Relaxed structures from a DFT study of gaseous Ir(SiH3)(CO)4; name: tetracarbonyl(silyl)iridium

They can include metastable forms and fragments. An ion may have rearranged or come apart. Learned potentials proposed many of the starting structures.

The neutral form of Ir(SiH3)(CO)4 (4 C, 3 H, 1 Ir, 4 O and 1 Si atoms, singlet), relaxed in ωB97X-D3(BJ):
13
pbc="F F F"
Ir 0.015 0.333 -0.53
Si -0.043 -0.965 1.537
H 1.057 -0.571 2.458
H -1.325 -0.769 2.266
H 0.1 -2.421 1.27
C -1.557 -0.712 -0.972
O -2.479 -1.344 -1.201
C -0.173 1.839 0.676
O -0.285 2.701 1.416
C 1.761 -0.485 -0.736
O 2.783 -0.985 -0.827
C 0.061 1.387 -2.199
O 0.086 1.993 -3.159

The cation of Ir(SiH3)(CO)4 (4 C, 3 H, 1 Ir, 4 O and 1 Si atoms, charge +1, doublet), relaxed in ωB97X-D3(BJ):
13
pbc="F F F"
Ir 0.71 0.369 -0.056
Si -1.455 -0.76 0.118
H -1.194 -2.177 0.455
H -2.224 -0.081 1.184
H -2.125 -0.631 -1.195
C -0.084 2.095 -0.569
O -0.574 3.068 -0.862
C 1.772 -1.215 0.434
O 2.343 -2.145 0.717
C 0.829 -0.137 -1.951
O 0.864 -0.442 -3.036
C 0.613 0.888 1.836
O 0.525 1.169 2.924

The anion of Ir(SiH3)(CO)4 (4 C, 3 H, 1 Ir, 4 O and 1 Si atoms, charge -1, doublet), relaxed in ωB97X-D3(BJ):
13
pbc="F F F"
Ir -0.158 0.356 -0.369
Si 0.451 -0.939 1.556
H 1.889 -1.372 1.603
H 0.254 -0.262 2.883
H -0.3 -2.231 1.717
C -1.43 -0.99 -0.83
O -2.181 -1.829 -1.087
C -0.632 1.787 0.817
O -0.899 2.612 1.58
C 1.63 0.181 -1.014
O 2.717 0.045 -1.381
C -0.7 1.489 -2.174
O -0.641 1.154 -3.302
